Relaxed surfaces of VMg4O5 (R-3m)

Miller indices refer to the conventional cell with roughly a = 3.0 Å, c = 36.7 Å. A slab's termination, or an adsorbate's site, needn't be the most stable one. Unless it was free, the lattice is the bulk crystal's, which may come from another functional.

A (1 0 -1 10) slab with H added as an adsorbate (HMg64O80V16, net moment 1 μB), relaxed in r2SCAN with the first 40 atoms held:
161
Lattice="5.9314 0 0 -2.9657 29.9974 0 0 0 20.9743" pbc="T T F"
O 1.452 7.504 6.016
O 4.418 7.504 6.015
O -1.456 22.503 6.015
O 1.509 22.503 6.015
O 1.468 1.376 6.061
O 4.434 1.377 6.061
Mg -0.02 2.867 6.108
Mg 2.945 2.867 6.109
O 1.449 4.324 6.09
O 4.415 4.324 6.09
V -0.066 5.922 6.089
V 2.9 5.922 6.089
Mg -0.004 8.963 6.086
Mg 2.961 8.963 6.086
O 1.488 10.445 6.052
O 4.453 10.445 6.052
Mg 0.004 11.927 6.1
Mg 2.971 11.927 6.1
O 1.489 13.407 6.062
O 4.454 13.406 6.062
Mg 0.008 14.894 6.104
Mg 2.973 14.894 6.104
O -1.472 16.375 6.062
O 1.493 16.375 6.061
Mg 0.017 17.865 6.109
Mg 2.982 17.866 6.109
O -1.453 19.323 6.09
O 1.513 19.323 6.09
V 0.061 20.921 6.088
V 3.027 20.921 6.089
Mg 0.001 23.961 6.085
Mg 2.966 23.961 6.085
O -1.491 25.444 6.052
O 1.474 25.444 6.052
Mg -0.009 26.926 6.1
Mg 2.957 26.926 6.1
O -1.492 28.405 6.061
O 1.473 28.406 6.061
Mg -0.011 29.893 6.103
Mg 2.954 29.893 6.103
Mg 1.473 1.379 8.184
Mg 4.433 1.379 8.185
O -0.013 2.854 8.201
O 2.953 2.853 8.203
Mg 1.477 4.346 8.174
Mg 4.447 4.346 8.174
O 0.032 5.82 8.187
O 2.997 5.819 8.187
V 1.549 7.4 8.167
V 4.514 7.4 8.167
O 0.03 8.972 8.157
O 2.996 8.972 8.157
Mg 1.487 10.438 8.175
Mg 4.453 10.438 8.175
O 0.001 11.914 8.192
O 2.967 11.914 8.192
Mg 1.488 13.406 8.182
Mg 4.454 13.406 8.182
O 0.008 14.888 8.188
O 2.974 14.888 8.188
Mg -1.474 16.373 8.181
Mg 1.492 16.373 8.181
O 0.009 17.856 8.195
O 2.974 17.856 8.195
Mg -1.483 19.336 8.172
Mg 1.483 19.337 8.172
O -0.036 20.816 8.187
O 2.929 20.816 8.188
V -1.553 22.392 8.168
V 1.412 22.392 8.168
O -0.033 23.97 8.155
O 2.932 23.969 8.155
Mg -1.493 25.428 8.176
Mg 1.476 25.428 8.176
O -0.005 26.917 8.198
O 2.96 26.917 8.195
Mg -1.489 28.4 8.184
Mg 1.471 28.4 8.184
O -0.012 29.887 8.198
O 2.954 29.887 8.186
Mg 2.953 29.885 10.24
O 1.458 1.364 10.313
O 4.449 1.364 10.313
Mg -0.009 2.863 10.305
Mg 2.957 2.872 10.291
O 1.478 4.355 10.278
O 4.444 4.355 10.278
Mg -0.008 5.836 10.297
Mg 2.958 5.837 10.299
O 1.45 7.298 10.312
O 4.416 7.298 10.312
V -0.069 8.872 10.304
V 2.897 8.872 10.304
O 1.447 10.447 10.284
O 4.413 10.447 10.284
Mg 0.001 11.925 10.302
Mg 2.966 11.925 10.302
O 1.492 13.405 10.277
O 4.457 13.405 10.277
Mg 0.009 14.888 10.292
Mg 2.975 14.888 10.292
O -1.475 16.371 10.284
O 1.491 16.371 10.284
Mg 0.005 17.853 10.292
Mg 2.971 17.853 10.292
O -1.482 19.343 10.279
O 1.484 19.343 10.279
Mg 0.004 20.819 10.299
Mg 2.969 20.819 10.299
O -1.453 22.283 10.314
O 1.513 22.283 10.313
V 0.067 23.855 10.303
V 3.033 23.854 10.302
O -1.453 25.435 10.278
O 1.514 25.436 10.278
Mg -0.004 26.905 10.296
Mg 2.961 26.915 10.309
O -1.508 28.412 10.303
O 1.482 28.412 10.303
Mg -0.013 29.884 10.32
Mg 1.525 1.44 12.423
Mg 4.383 1.44 12.423
O -0.009 2.867 12.399
O 2.956 2.896 12.398
Mg 1.47 4.366 12.381
Mg 4.444 4.366 12.381
O -0.008 5.834 12.415
O 2.958 5.835 12.415
Mg 1.485 7.317 12.389
Mg 4.449 7.317 12.389
V 1.544 10.35 12.386
V 4.51 10.349 12.386
O 0.03 11.943 12.384
O 2.996 11.943 12.384
Mg 1.5 13.399 12.367
Mg 4.466 13.399 12.367
O 0.011 14.886 12.412
O 2.977 14.886 12.412
Mg -1.475 16.365 12.372
Mg 1.491 16.365 12.372
O 0.005 17.85 12.411
O 2.971 17.85 12.411
Mg -1.479 19.327 12.375
Mg 1.487 19.327 12.375
O 0.004 20.808 12.418
O 2.97 20.807 12.418
Mg -1.487 22.285 12.391
Mg 1.477 22.285 12.39
V -1.558 25.312 12.385
V 1.428 25.311 12.384
O -0.033 26.887 12.362
O 2.932 26.927 12.366
Mg -1.453 28.314 12.421
Mg 1.406 28.314 12.421
O -0.015 29.882 12.391
O 0.028 8.768 12.455
O 2.993 8.769 12.455
O -0.032 23.744 12.452
O 2.933 23.737 12.453
O 2.951 29.887 12.543
H 2.95 29.871 13.557

A (1 0 -1 10) slab with H added as an adsorbate (HMg64O80V16, net moment 1 μB), relaxed in r2SCAN with the first 40 atoms held:
161
Lattice="5.9314 0 0 -2.9657 29.9974 0 0 0 20.9743" pbc="T T F"
O 1.452 7.504 6.016
O 4.418 7.504 6.015
O -1.456 22.503 6.015
O 1.509 22.503 6.015
O 1.468 1.376 6.061
O 4.434 1.377 6.061
Mg -0.02 2.867 6.108
Mg 2.945 2.867 6.109
O 1.449 4.324 6.09
O 4.415 4.324 6.09
V -0.066 5.922 6.089
V 2.9 5.922 6.089
Mg -0.004 8.963 6.086
Mg 2.961 8.963 6.086
O 1.488 10.445 6.052
O 4.453 10.445 6.052
Mg 0.004 11.927 6.1
Mg 2.971 11.927 6.1
O 1.489 13.407 6.062
O 4.454 13.406 6.062
Mg 0.008 14.894 6.104
Mg 2.973 14.894 6.104
O -1.472 16.375 6.062
O 1.493 16.375 6.061
Mg 0.017 17.865 6.109
Mg 2.982 17.866 6.109
O -1.453 19.323 6.09
O 1.513 19.323 6.09
V 0.061 20.921 6.088
V 3.027 20.921 6.089
Mg 0.001 23.961 6.085
Mg 2.966 23.961 6.085
O -1.491 25.444 6.052
O 1.474 25.444 6.052
Mg -0.009 26.926 6.1
Mg 2.957 26.926 6.1
O -1.492 28.405 6.061
O 1.473 28.406 6.061
Mg -0.011 29.893 6.103
Mg 2.954 29.893 6.103
Mg 1.472 1.372 8.186
Mg 4.434 1.372 8.186
O -0.012 2.857 8.195
O 2.954 2.857 8.207
Mg 1.482 4.344 8.176
Mg 4.444 4.344 8.177
O 0.031 5.814 8.193
O 2.997 5.813 8.196
V 1.549 7.398 8.167
V 4.516 7.399 8.168
O 0.031 8.971 8.156
O 2.997 8.971 8.157
Mg 1.488 10.439 8.176
Mg 4.454 10.439 8.176
O 0.002 11.914 8.193
O 2.967 11.914 8.192
Mg 1.488 13.407 8.182
Mg 4.454 13.408 8.182
O 0.008 14.889 8.188
O 2.974 14.889 8.188
Mg -1.474 16.374 8.181
Mg 1.492 16.374 8.181
O 0.008 17.857 8.195
O 2.974 17.857 8.195
Mg -1.483 19.338 8.172
Mg 1.482 19.338 8.172
O -0.037 20.817 8.187
O 2.929 20.817 8.188
V -1.554 22.392 8.167
V 1.412 22.392 8.167
O -0.034 23.968 8.156
O 2.932 23.968 8.156
Mg -1.491 25.429 8.173
Mg 1.474 25.429 8.173
O -0.005 26.912 8.19
O 2.96 26.911 8.19
Mg -1.494 28.399 8.183
Mg 1.475 28.399 8.183
O -0.012 29.891 8.195
O 2.954 29.891 8.193
O 1.459 1.382 10.313
O 4.449 1.381 10.313
Mg -0.008 2.859 10.252
Mg 2.957 2.859 10.316
O 1.467 4.341 10.308
O 4.455 4.341 10.308
Mg -0.007 5.834 10.311
Mg 2.958 5.843 10.296
O 1.451 7.299 10.312
O 4.417 7.299 10.312
V -0.068 8.874 10.303
V 2.898 8.874 10.303
O 1.448 10.449 10.286
O 4.414 10.45 10.286
Mg 0 11.929 10.303
Mg 2.966 11.929 10.302
O 1.492 13.409 10.277
O 4.457 13.409 10.277
Mg 0.009 14.891 10.291
Mg 2.975 14.891 10.292
O -1.475 16.374 10.284
O 1.49 16.374 10.284
Mg 0.005 17.856 10.291
Mg 2.971 17.856 10.291
O -1.482 19.346 10.28
O 1.483 19.346 10.28
Mg 0.004 20.822 10.298
Mg 2.969 20.822 10.298
O -1.454 22.285 10.314
O 1.512 22.285 10.314
V 0.067 23.857 10.303
V 3.032 23.857 10.303
O -1.452 25.435 10.281
O 1.514 25.436 10.28
Mg -0.004 26.91 10.298
Mg 2.962 26.91 10.297
O -1.496 28.396 10.274
O 1.47 28.396 10.274
Mg -0.013 29.871 10.29
Mg 2.953 29.879 10.303
Mg 1.524 1.294 12.418
Mg 4.382 1.292 12.418
O 2.956 2.855 12.391
Mg 1.53 4.412 12.429
Mg 4.384 4.414 12.429
O -0.008 5.83 12.404
O 2.958 5.863 12.404
Mg 1.481 7.336 12.393
Mg 4.456 7.336 12.394
V 1.544 10.361 12.389
V 4.508 10.361 12.39
O 0.03 11.951 12.383
O 2.996 11.951 12.384
Mg 1.5 13.405 12.367
Mg 4.466 13.405 12.367
O 0.011 14.891 12.412
O 2.977 14.891 12.412
Mg -1.475 16.37 12.372
Mg 1.491 16.37 12.372
O 0.005 17.855 12.412
O 2.971 17.855 12.412
Mg -1.479 19.332 12.375
Mg 1.487 19.332 12.375
O 0.003 20.812 12.42
O 2.968 20.812 12.421
Mg -1.49 22.291 12.388
Mg 1.476 22.291 12.389
V -1.549 25.322 12.383
V 1.415 25.322 12.382
O -0.035 26.918 12.377
O 2.931 26.919 12.375
Mg -1.509 28.361 12.371
Mg 1.465 28.36 12.37
O -0.015 29.841 12.397
O 2.951 29.872 12.4
O -0.009 2.848 12.523
O 0.028 8.779 12.451
O 2.995 8.781 12.451
O -0.033 23.746 12.456
O 2.932 23.747 12.452
H -0.01 2.872 13.537

A (1 0 -1 10) slab with H added as an adsorbate (HMg64O80V16, net moment 1 μB), relaxed in r2SCAN with the first 40 atoms held:
161
Lattice="5.9314 0 0 -2.9657 29.9974 0 0 0 20.9743" pbc="T T F"
O 1.452 7.504 6.016
O 4.418 7.504 6.015
O -1.456 22.503 6.015
O 1.509 22.503 6.015
O 1.468 1.376 6.061
O 4.434 1.377 6.061
Mg -0.02 2.867 6.108
Mg 2.945 2.867 6.109
O 1.449 4.324 6.09
O 4.415 4.324 6.09
V -0.066 5.922 6.089
V 2.9 5.922 6.089
Mg -0.004 8.963 6.086
Mg 2.961 8.963 6.086
O 1.488 10.445 6.052
O 4.453 10.445 6.052
Mg 0.004 11.927 6.1
Mg 2.971 11.927 6.1
O 1.489 13.407 6.062
O 4.454 13.406 6.062
Mg 0.008 14.894 6.104
Mg 2.973 14.894 6.104
O -1.472 16.375 6.062
O 1.493 16.375 6.061
Mg 0.017 17.865 6.109
Mg 2.982 17.866 6.109
O -1.453 19.323 6.09
O 1.513 19.323 6.09
V 0.061 20.921 6.088
V 3.027 20.921 6.089
Mg 0.001 23.961 6.085
Mg 2.966 23.961 6.085
O -1.491 25.444 6.052
O 1.474 25.444 6.052
Mg -0.009 26.926 6.1
Mg 2.957 26.926 6.1
O -1.492 28.405 6.061
O 1.473 28.406 6.061
Mg -0.011 29.893 6.103
Mg 2.954 29.893 6.103
O 2.926 23.97 8.144
Mg 1.474 1.373 8.183
Mg 4.44 1.373 8.183
O -0.01 2.855 8.197
O 2.956 2.855 8.197
Mg 1.481 4.338 8.174
Mg 4.446 4.338 8.174
O 0.034 5.817 8.19
O 2.999 5.817 8.19
V 1.551 7.395 8.169
V 4.516 7.395 8.169
O 0.03 8.971 8.159
O 2.996 8.971 8.159
Mg 1.487 10.435 8.177
Mg 4.453 10.435 8.177
O 0.001 11.914 8.194
O 2.967 11.914 8.194
Mg 1.487 13.406 8.184
Mg 4.453 13.406 8.184
O 0.006 14.891 8.19
O 2.972 14.891 8.19
Mg -1.476 16.375 8.184
Mg 1.49 16.375 8.184
O 0.005 17.861 8.197
O 2.971 17.862 8.197
Mg -1.487 19.341 8.175
Mg 1.478 19.341 8.174
O -0.043 20.824 8.188
O 2.923 20.824 8.19
V -1.558 22.398 8.17
V 1.412 22.393 8.157
O -0.036 23.964 8.192
Mg -1.494 25.441 8.159
Mg 1.472 25.433 8.175
O 0 26.912 8.184
O 2.96 26.909 8.187
Mg -1.488 28.406 8.181
Mg 1.48 28.405 8.179
O -0.006 29.885 8.188
O 2.959 29.885 8.186
O -1.459 25.445 10.241
O 1.478 1.366 10.287
O 4.445 1.365 10.287
Mg -0.004 2.85 10.295
Mg 2.962 2.85 10.295
O 1.481 4.343 10.283
O 4.447 4.343 10.283
Mg -0.007 5.822 10.302
Mg 2.959 5.822 10.302
O 1.449 7.289 10.316
O 4.415 7.289 10.316
V -0.072 8.864 10.307
V 2.894 8.864 10.307
O 1.446 10.443 10.288
O 4.412 10.443 10.288
Mg -0.001 11.923 10.304
Mg 2.965 11.923 10.304
O 1.49 13.408 10.279
O 4.456 13.407 10.279
Mg 0.007 14.891 10.295
Mg 2.972 14.891 10.295
O -1.479 16.379 10.286
O 1.487 16.38 10.286
Mg -0.001 17.863 10.294
Mg 2.965 17.863 10.294
O -1.491 19.359 10.281
O 1.475 19.363 10.281
Mg -0.011 20.839 10.304
Mg 2.953 20.839 10.302
O -1.464 22.301 10.319
O 1.466 22.342 10.306
V 3.038 23.866 10.285
O 1.496 25.415 10.285
Mg 0.002 26.924 10.288
Mg 2.973 26.906 10.291
O -1.484 28.397 10.272
O 1.489 28.392 10.274
Mg -0.003 29.878 10.295
Mg 2.966 29.877 10.293
V -0.021 23.914 10.353
O 0.007 26.927 12.338
Mg 1.481 1.353 12.374
Mg 4.445 1.354 12.375
O -0.004 2.842 12.414
O 2.962 2.845 12.414
Mg 1.478 4.327 12.377
Mg 4.444 4.327 12.377
O -0.006 5.812 12.422
O 2.959 5.812 12.422
Mg 1.484 7.296 12.391
Mg 4.45 7.296 12.391
V 1.544 10.34 12.389
V 4.51 10.34 12.389
O 0.029 11.941 12.386
O 2.995 11.941 12.386
Mg 1.498 13.398 12.368
Mg 4.464 13.398 12.368
O 0.008 14.892 12.413
O 2.974 14.892 12.413
Mg -1.48 16.372 12.373
Mg 1.486 16.373 12.373
O -0.002 17.865 12.411
O 2.964 17.864 12.412
Mg -1.488 19.344 12.375
Mg 1.475 19.344 12.378
O -0.008 20.835 12.421
O 2.953 20.829 12.415
Mg -1.513 22.309 12.419
Mg 1.474 22.313 12.386
O -0.044 23.768 12.427
O 2.936 23.772 12.383
V 1.434 25.344 12.405
O 3 26.864 12.35
Mg -1.473 28.369 12.378
Mg 1.489 28.377 12.361
O 0.001 29.869 12.409
O 2.966 29.856 12.412
O 0.027 8.757 12.459
O 2.993 8.757 12.459
V -1.464 25.329 12.477
H -1.439 25.337 14.189

A (1 0 -1 10) slab with H added as an adsorbate (HMg64O80V16, net moment 1 μB), relaxed in r2SCAN with the first 40 atoms held:
161
Lattice="5.9314 0 0 -2.9657 29.9974 0 0 0 20.9743" pbc="T T F"
O 1.452 7.504 6.016
O 4.418 7.504 6.015
O -1.456 22.503 6.015
O 1.509 22.503 6.015
O 1.468 1.376 6.061
O 4.434 1.377 6.061
Mg -0.02 2.867 6.108
Mg 2.945 2.867 6.109
O 1.449 4.324 6.09
O 4.415 4.324 6.09
V -0.066 5.922 6.089
V 2.9 5.922 6.089
Mg -0.004 8.963 6.086
Mg 2.961 8.963 6.086
O 1.488 10.445 6.052
O 4.453 10.445 6.052
Mg 0.004 11.927 6.1
Mg 2.971 11.927 6.1
O 1.489 13.407 6.062
O 4.454 13.406 6.062
Mg 0.008 14.894 6.104
Mg 2.973 14.894 6.104
O -1.472 16.375 6.062
O 1.493 16.375 6.061
Mg 0.017 17.865 6.109
Mg 2.982 17.866 6.109
O -1.453 19.323 6.09
O 1.513 19.323 6.09
V 0.061 20.921 6.088
V 3.027 20.921 6.089
Mg 0.001 23.961 6.085
Mg 2.966 23.961 6.085
O -1.491 25.444 6.052
O 1.474 25.444 6.052
Mg -0.009 26.926 6.1
Mg 2.957 26.926 6.1
O -1.492 28.405 6.061
O 1.473 28.406 6.061
Mg -0.011 29.893 6.103
Mg 2.954 29.893 6.103
O 2.929 23.973 8.15
Mg 1.469 1.379 8.182
Mg 4.438 1.379 8.182
O -0.012 2.859 8.195
O 2.954 2.858 8.196
Mg 1.48 4.346 8.17
Mg 4.445 4.346 8.17
O 0.032 5.82 8.188
O 2.998 5.82 8.188
V 1.549 7.4 8.168
V 4.514 7.4 8.167
O 0.03 8.972 8.158
O 2.996 8.972 8.157
Mg 1.487 10.439 8.174
Mg 4.453 10.438 8.175
O 0.001 11.913 8.192
O 2.967 11.913 8.192
Mg 1.488 13.407 8.182
Mg 4.454 13.407 8.182
O 0.008 14.887 8.188
O 2.973 14.887 8.188
Mg -1.474 16.373 8.181
Mg 1.491 16.373 8.181
O 0.008 17.854 8.195
O 2.973 17.854 8.195
Mg -1.484 19.337 8.172
Mg 1.481 19.337 8.173
O -0.038 20.816 8.188
O 2.929 20.816 8.187
V -1.554 22.394 8.17
V 1.413 22.392 8.167
O -0.031 23.973 8.161
Mg -1.488 25.423 8.18
Mg 1.472 25.426 8.179
O -0.002 26.917 8.204
O 2.96 26.916 8.195
Mg -1.489 28.401 8.184
Mg 1.475 28.4 8.187
O -0.01 29.884 8.198
O 2.956 29.885 8.195
O 1.472 1.379 10.287
O 4.439 1.38 10.287
Mg -0.008 2.869 10.288
Mg 2.958 2.869 10.289
O 1.479 4.355 10.279
O 4.445 4.355 10.278
Mg -0.007 5.836 10.297
Mg 2.958 5.837 10.297
O 1.45 7.295 10.314
O 4.416 7.295 10.314
V -0.069 8.871 10.305
V 2.897 8.87 10.304
O 1.447 10.444 10.285
O 4.413 10.444 10.285
Mg 0.001 11.925 10.302
Mg 2.966 11.925 10.301
O 1.491 13.403 10.277
O 4.457 13.403 10.277
Mg 0.009 14.888 10.292
Mg 2.974 14.888 10.292
O -1.476 16.369 10.284
O 1.49 16.369 10.284
Mg 0.003 17.853 10.291
Mg 2.969 17.853 10.291
O -1.485 19.342 10.279
O 1.481 19.342 10.279
Mg -0.001 20.821 10.302
Mg 2.966 20.821 10.298
O -1.456 22.286 10.314
O 1.503 22.281 10.311
V 0.06 23.858 10.316
V 3.026 23.858 10.306
O -1.466 25.443 10.288
O 1.524 25.457 10.325
Mg -0.009 26.902 10.325
Mg 2.978 26.896 10.269
O -1.505 28.399 10.31
O 1.489 28.396 10.311
Mg -0.01 29.901 10.285
Mg 2.955 29.893 10.299
Mg 1.47 1.404 12.373
Mg 4.443 1.404 12.373
O -0.008 2.872 12.409
O 2.958 2.874 12.41
Mg 1.476 4.355 12.373
Mg 4.441 4.355 12.373
O -0.007 5.827 12.418
O 2.958 5.828 12.418
Mg 1.484 7.313 12.388
Mg 4.45 7.313 12.388
V 1.545 10.347 12.386
V 4.51 10.347 12.386
O 0.03 11.939 12.384
O 2.996 11.939 12.385
Mg 1.499 13.398 12.366
Mg 4.465 13.398 12.366
O 0.01 14.882 12.411
O 2.976 14.883 12.411
Mg -1.476 16.364 12.371
Mg 1.489 16.364 12.371
O 0.003 17.846 12.41
O 2.969 17.847 12.41
Mg -1.481 19.326 12.376
Mg 1.483 19.324 12.375
O -0.002 20.802 12.418
O 2.965 20.802 12.417
Mg -1.506 22.285 12.403
Mg 1.479 22.27 12.395
O -0.036 23.713 12.439
O 2.912 23.749 12.414
V 1.323 25.266 12.433
O -0.023 26.966 12.385
Mg -1.446 28.47 12.389
Mg 1.416 28.47 12.384
O -0.012 29.928 12.41
O 2.954 29.9 12.419
O 0.027 8.764 12.457
O 2.993 8.764 12.456
V -1.475 25.293 12.549
O 2.922 27.004 12.517
H 3.019 26.708 13.477

A (1 0 -1 10) slab with H added as an adsorbate (HMg64O80V16, net moment 1 μB), relaxed in r2SCAN with the first 40 atoms held:
161
Lattice="5.9314 0 0 -2.9657 29.9974 0 0 0 20.9743" pbc="T T F"
O 1.452 7.504 6.016
O 4.418 7.504 6.015
O -1.456 22.503 6.015
O 1.509 22.503 6.015
O 1.468 1.376 6.061
O 4.434 1.377 6.061
Mg -0.02 2.867 6.108
Mg 2.945 2.867 6.109
O 1.449 4.324 6.09
O 4.415 4.324 6.09
V -0.066 5.922 6.089
V 2.9 5.922 6.089
Mg -0.004 8.963 6.086
Mg 2.961 8.963 6.086
O 1.488 10.445 6.052
O 4.453 10.445 6.052
Mg 0.004 11.927 6.1
Mg 2.971 11.927 6.1
O 1.489 13.407 6.062
O 4.454 13.406 6.062
Mg 0.008 14.894 6.104
Mg 2.973 14.894 6.104
O -1.472 16.375 6.062
O 1.493 16.375 6.061
Mg 0.017 17.865 6.109
Mg 2.982 17.866 6.109
O -1.453 19.323 6.09
O 1.513 19.323 6.09
V 0.061 20.921 6.088
V 3.027 20.921 6.089
Mg 0.001 23.961 6.085
Mg 2.966 23.961 6.085
O -1.491 25.444 6.052
O 1.474 25.444 6.052
Mg -0.009 26.926 6.1
Mg 2.957 26.926 6.1
O -1.492 28.405 6.061
O 1.473 28.406 6.061
Mg -0.011 29.893 6.103
Mg 2.954 29.893 6.103
Mg 1.47 1.378 8.181
Mg 4.435 1.378 8.181
O -0.013 2.861 8.194
O 2.953 2.861 8.194
Mg 1.479 4.342 8.171
Mg 4.445 4.342 8.171
O 0.032 5.822 8.187
O 2.998 5.822 8.187
V 1.549 7.397 8.168
V 4.514 7.397 8.168
O 0.03 8.972 8.158
O 2.995 8.972 8.158
Mg 1.487 10.434 8.174
Mg 4.453 10.434 8.174
O 0.001 11.913 8.192
O 2.967 11.913 8.192
Mg 1.488 13.402 8.181
Mg 4.454 13.402 8.181
O 0.008 14.887 8.187
O 2.973 14.887 8.187
Mg -1.474 16.369 8.18
Mg 1.492 16.369 8.18
O 0.008 17.856 8.195
O 2.974 17.855 8.195
Mg -1.484 19.335 8.171
Mg 1.485 19.335 8.171
O -0.036 20.818 8.19
O 2.931 20.82 8.191
V -1.549 22.396 8.173
V 1.412 22.397 8.174
O -0.034 23.969 8.157
O 2.93 23.966 8.176
Mg -1.487 25.442 8.18
Mg 1.472 25.44 8.179
O -0.003 26.913 8.192
O 2.959 26.91 8.194
Mg -1.494 28.41 8.183
Mg 1.475 28.409 8.185
O -0.012 29.89 8.186
O 2.954 29.89 8.186
O 1.471 1.382 10.282
O 4.437 1.381 10.282
Mg -0.009 2.862 10.29
Mg 2.957 2.862 10.29
O 1.478 4.354 10.279
O 4.444 4.354 10.279
Mg -0.008 5.83 10.298
Mg 2.958 5.83 10.298
O 1.45 7.295 10.314
O 4.415 7.295 10.314
V -0.069 8.866 10.305
V 2.897 8.866 10.305
O 1.448 10.443 10.284
O 4.414 10.443 10.284
Mg 0 11.918 10.301
Mg 2.966 11.918 10.301
O 1.492 13.402 10.276
O 4.458 13.402 10.276
Mg 0.009 14.88 10.29
Mg 2.975 14.88 10.29
O -1.475 16.368 10.283
O 1.491 16.368 10.283
Mg 0.006 17.845 10.288
Mg 2.971 17.845 10.287
O -1.481 19.342 10.279
O 1.485 19.342 10.279
Mg 0.004 20.813 10.286
Mg 2.97 20.821 10.301
O -1.46 22.291 10.334
O 1.52 22.293 10.337
V 0.062 23.87 10.318
V 3.037 23.887 10.297
O -1.449 25.442 10.282
O 1.52 25.432 10.307
Mg -0.012 26.934 10.296
Mg 2.969 26.921 10.315
O -1.495 28.413 10.275
O 1.469 28.41 10.273
Mg -0.014 29.894 10.292
Mg 2.953 29.893 10.29
Mg 1.471 1.38 12.371
Mg 4.436 1.381 12.371
O -0.009 2.866 12.409
O 2.956 2.866 12.409
Mg 1.475 4.341 12.374
Mg 4.44 4.341 12.374
O -0.008 5.823 12.419
O 2.958 5.823 12.419
Mg 1.484 7.301 12.389
Mg 4.45 7.301 12.389
V 1.545 10.338 12.386
V 4.511 10.338 12.386
O 0.03 11.935 12.382
O 2.996 11.936 12.382
Mg 1.5 13.387 12.365
Mg 4.466 13.387 12.365
O 0.011 14.878 12.41
O 2.977 14.879 12.41
Mg -1.474 16.35 12.37
Mg 1.491 16.35 12.37
O 0.006 17.84 12.409
O 2.972 17.84 12.408
Mg -1.482 19.304 12.373
Mg 1.491 19.303 12.373
O 0.004 20.781 12.416
O 2.97 20.801 12.42
Mg -1.437 22.234 12.405
Mg 1.432 22.231 12.405
O -0.025 23.745 12.429
V 1.339 25.415 12.419
O -0.028 26.979 12.374
O 2.922 26.957 12.363
Mg -1.513 28.419 12.379
Mg 1.47 28.426 12.369
O -0.015 29.901 12.408
O 2.951 29.903 12.407
O 0.028 8.76 12.458
O 2.994 8.76 12.458
V -1.481 25.414 12.527
O 2.921 23.674 12.567
H 3.074 24.034 13.505
